Relaxed structures from a DFT study of Cr on Al's site in Al (Fm-3m)

They can include metastable forms and reference structures, such as a clean host or a free molecule. Learned potentials proposed many of the starting structures, and made any amorphous part.

A periodic cell (Al107Cr, net moment 1.7 μB), relaxed in PBEsol:
108
Lattice="0 0 12.0436 12.0436 0 0 0 12.0436 0" pbc="T T T"
Al 0.021 0 0
Al 3.993 0 0
Cr 8.029 0 0
Al 6.082 1.947 0
Al 9.976 1.947 0
Al 2.007 2.01 0
Al 4.02 4.009 0
Al 8.029 4.036 0
Al 12.038 4.009 0
Al 2.007 6.022 0
Al 6.02 6.022 0
Al 10.039 6.022 0
Al 4.02 8.034 0
Al 8.029 8.008 0
Al 12.038 8.034 0
Al 2.007 10.034 0
Al 6.082 10.097 0
Al 9.976 10.097 0
Al 6.082 0 1.947
Al 9.976 0 1.947
Al 8.029 1.947 1.947
Al 8.029 10.097 1.947
Al 2.007 0 2.01
Al 4.036 1.989 1.989
Al 12.022 1.989 1.989
Al 2.007 4.013 2.012
Al 6.04 3.993 1.989
Al 10.018 3.993 1.989
Al 4.016 6.022 2.012
Al 8.029 6.022 2.01
Al 12.042 6.022 2.012
Al 2.007 8.031 2.012
Al 6.04 8.05 1.989
Al 10.018 8.05 1.989
Al 4.036 10.055 1.989
Al 12.022 10.055 1.989
Al 4.02 0 4.009
Al 8.029 0 4.036
Al 12.038 0 4.009
Al 2.007 2.012 4.013
Al 6.04 1.989 3.993
Al 10.018 1.989 3.993
Al 4.026 4.004 4.004
Al 8.029 4.009 4.009
Al 12.033 4.004 4.004
Al 2.007 6.022 4.018
Al 6.017 6.022 4.013
Al 10.041 6.022 4.013
Al 4.026 8.04 4.004
Al 8.029 8.034 4.009
Al 12.033 8.04 4.004
Al 2.007 10.032 4.013
Al 6.04 10.055 3.993
Al 10.018 10.055 3.993
Al 2.007 0 6.022
Al 6.02 0 6.022
Al 10.039 0 6.022
Al 4.016 2.012 6.022
Al 8.029 2.01 6.022
Al 12.042 2.012 6.022
Al 2.007 4.018 6.022
Al 6.017 4.013 6.022
Al 10.041 4.013 6.022
Al 0.003 6.022 6.022
Al 4.011 6.022 6.022
Al 8.029 6.022 6.022
Al 2.007 8.026 6.022
Al 6.017 8.031 6.022
Al 10.041 8.031 6.022
Al 4.016 10.032 6.022
Al 8.029 10.034 6.022
Al 12.042 10.032 6.022
Al 4.02 0 8.034
Al 8.029 0 8.008
Al 12.038 0 8.034
Al 2.007 2.012 8.031
Al 4.026 4.004 8.04
Al 8.029 4.009 8.034
Al 12.033 4.004 8.04
Al 2.007 6.022 8.026
Al 6.017 6.022 8.031
Al 10.041 6.022 8.031
Al 4.026 8.04 8.04
Al 8.029 8.034 8.034
Al 12.033 8.04 8.04
Al 2.007 10.032 8.031
Al 6.04 1.989 8.05
Al 10.018 1.989 8.05
Al 6.04 10.055 8.05
Al 10.018 10.055 8.05
Al 2.007 0 10.034
Al 2.007 4.013 10.032
Al 4.016 6.022 10.032
Al 8.029 6.022 10.034
Al 12.042 6.022 10.032
Al 2.007 8.031 10.032
Al 6.082 0 10.097
Al 9.976 0 10.097
Al 8.029 1.947 10.097
Al 4.036 1.989 10.055
Al 12.022 1.989 10.055
Al 6.04 3.993 10.055
Al 10.018 3.993 10.055
Al 6.04 8.05 10.055
Al 10.018 8.05 10.055
Al 4.036 10.055 10.055
Al 8.029 10.097 10.097
Al 12.022 10.055 10.055

A periodic cell (Al107Cr, net moment 3.2 μB), relaxed in r2SCAN:
108
Lattice="0 0 11.9832 11.9832 0 0 0 11.9832 0" pbc="T T T"
Al 0.015 0 0
Al 3.979 0 0
Cr 7.989 0 0
Al 1.997 2 0
Al 6.021 1.968 0
Al 9.957 1.968 0
Al 3.996 3.992 0
Al 7.989 4.01 0
Al 11.981 3.992 0
Al 1.997 5.992 0
Al 5.989 5.992 0
Al 9.988 5.992 0
Al 3.996 7.991 0
Al 7.989 7.974 0
Al 11.981 7.991 0
Al 1.997 9.983 0
Al 6.021 10.015 0
Al 9.957 10.015 0
Al 1.997 0 2
Al 6.021 0 1.968
Al 9.957 0 1.968
Al 4.004 1.988 1.988
Al 7.989 1.968 1.968
Al 11.973 1.988 1.988
Al 1.997 3.994 2
Al 6 3.985 1.988
Al 9.977 3.985 1.988
Al 0 5.992 2
Al 3.995 5.992 2
Al 7.989 5.992 2
Al 1.997 7.989 2
Al 6 7.999 1.988
Al 9.977 7.999 1.988
Al 4.004 9.995 1.988
Al 7.989 10.015 1.968
Al 11.973 9.995 1.988
Al 3.996 0 3.992
Al 7.989 0 4.01
Al 11.981 0 3.992
Al 1.997 2 3.994
Al 6 1.988 3.985
Al 9.977 1.988 3.985
Al 4 3.989 3.989
Al 7.989 3.992 3.992
Al 11.978 3.989 3.989
Al 1.997 5.992 3.996
Al 5.989 5.992 3.994
Al 9.989 5.992 3.994
Al 4 7.994 3.989
Al 7.989 7.991 3.992
Al 11.978 7.994 3.989
Al 1.997 9.983 3.994
Al 6 9.995 3.985
Al 9.977 9.995 3.985
Al 1.997 0 5.992
Al 5.989 0 5.992
Al 9.988 0 5.992
Al 0 2 5.992
Al 3.995 2 5.992
Al 7.989 2 5.992
Al 1.997 3.996 5.992
Al 5.989 3.994 5.992
Al 9.989 3.994 5.992
Al 0.002 5.992 5.992
Al 3.992 5.992 5.992
Al 7.989 5.992 5.992
Al 1.997 7.987 5.992
Al 5.989 7.989 5.992
Al 9.989 7.989 5.992
Al 0 9.983 5.992
Al 3.995 9.983 5.992
Al 7.989 9.983 5.992
Al 3.996 0 7.991
Al 7.989 0 7.974
Al 11.981 0 7.991
Al 1.997 2 7.989
Al 6 1.988 7.999
Al 9.977 1.988 7.999
Al 4 3.989 7.994
Al 7.989 3.992 7.991
Al 11.978 3.989 7.994
Al 1.997 5.992 7.987
Al 5.989 5.992 7.989
Al 9.989 5.992 7.989
Al 4 7.994 7.994
Al 7.989 7.991 7.991
Al 11.978 7.994 7.994
Al 1.997 9.983 7.989
Al 6 9.995 7.999
Al 9.977 9.995 7.999
Al 1.997 0 9.983
Al 6.021 0 10.015
Al 9.957 0 10.015
Al 4.004 1.988 9.995
Al 7.989 1.968 10.015
Al 11.973 1.988 9.995
Al 1.997 3.994 9.983
Al 6 3.985 9.995
Al 9.977 3.985 9.995
Al 0 5.992 9.983
Al 3.995 5.992 9.983
Al 7.989 5.992 9.983
Al 1.997 7.989 9.983
Al 6 7.999 9.995
Al 9.977 7.999 9.995
Al 4.004 9.995 9.995
Al 7.989 10.015 10.015
Al 11.973 9.995 9.995

A periodic cell (Al107Cr, net moment 2.5 μB), relaxed in RPBE:
108
Lattice="0 0 12.1963 12.1963 0 0 0 12.1963 0" pbc="T T T"
Al 0.019 0 0
Al 4.046 0 0
Cr 8.131 0 0
Al 2.033 2.035 0
Al 6.141 1.989 0
Al 10.12 1.989 0
Al 4.069 4.062 0
Al 8.131 4.084 0
Al 12.193 4.062 0
Al 2.033 6.098 0
Al 6.095 6.098 0
Al 10.166 6.098 0
Al 4.069 8.134 0
Al 8.131 8.112 0
Al 12.193 8.134 0
Al 2.033 10.161 0
Al 6.141 10.207 0
Al 10.12 10.207 0
Al 2.033 0 2.035
Al 6.141 0 1.989
Al 10.12 0 1.989
Al 4.081 2.019 2.019
Al 8.131 1.989 1.989
Al 12.181 2.019 2.019
Al 6.112 4.05 2.019
Al 10.15 4.05 2.019
Al 2.033 4.065 2.037
Al -0.001 6.098 2.037
Al 4.066 6.098 2.037
Al 8.131 6.098 2.035
Al 2.033 8.132 2.037
Al 6.112 8.147 2.019
Al 10.15 8.147 2.019
Al 4.081 10.178 2.019
Al 8.131 10.207 1.989
Al 12.181 10.178 2.019
Al 6.112 2.019 4.05
Al 10.15 2.019 4.05
Al 6.112 10.178 4.05
Al 10.15 10.178 4.05
Al 4.069 0 4.062
Al 8.131 0 4.084
Al 12.193 0 4.062
Al 2.033 2.037 4.065
Al 4.074 4.057 4.057
Al 8.131 4.062 4.062
Al 12.188 4.057 4.057
Al 2.033 6.098 4.068
Al 6.094 6.098 4.065
Al 10.168 6.098 4.065
Al 4.074 8.14 4.057
Al 8.131 8.134 4.062
Al 12.188 8.14 4.057
Al 2.033 10.159 4.065
Al 2.033 0 6.098
Al 6.095 0 6.098
Al 10.166 0 6.098
Al -0.001 2.037 6.098
Al 4.066 2.037 6.098
Al 8.131 2.035 6.098
Al 2.033 4.068 6.098
Al 6.094 4.065 6.098
Al 10.168 4.065 6.098
Al 0.003 6.098 6.098
Al 4.062 6.098 6.098
Al 8.131 6.098 6.098
Al 2.033 8.128 6.098
Al 6.094 8.132 6.098
Al 10.168 8.132 6.098
Al -0.001 10.159 6.098
Al 4.066 10.159 6.098
Al 8.131 10.161 6.098
Al 4.069 0 8.134
Al 8.131 0 8.112
Al 12.193 0 8.134
Al 2.033 2.037 8.132
Al 6.112 2.019 8.147
Al 10.15 2.019 8.147
Al 4.074 4.057 8.14
Al 8.131 4.062 8.134
Al 12.188 4.057 8.14
Al 2.033 6.098 8.128
Al 6.094 6.098 8.132
Al 10.168 6.098 8.132
Al 4.074 8.14 8.14
Al 8.131 8.134 8.134
Al 12.188 8.14 8.14
Al 2.033 10.159 8.132
Al 6.112 10.178 8.147
Al 10.15 10.178 8.147
Al 2.033 0 10.161
Al 6.141 0 10.207
Al 10.12 0 10.207
Al 4.081 2.019 10.178
Al 8.131 1.989 10.207
Al 12.181 2.019 10.178
Al 6.112 4.05 10.178
Al 10.15 4.05 10.178
Al 2.033 4.065 10.159
Al -0.001 6.098 10.159
Al 4.066 6.098 10.159
Al 8.131 6.098 10.161
Al 2.033 8.132 10.159
Al 6.112 8.147 10.178
Al 10.15 8.147 10.178
Al 4.081 10.178 10.178
Al 8.131 10.207 10.207
Al 12.181 10.178 10.178
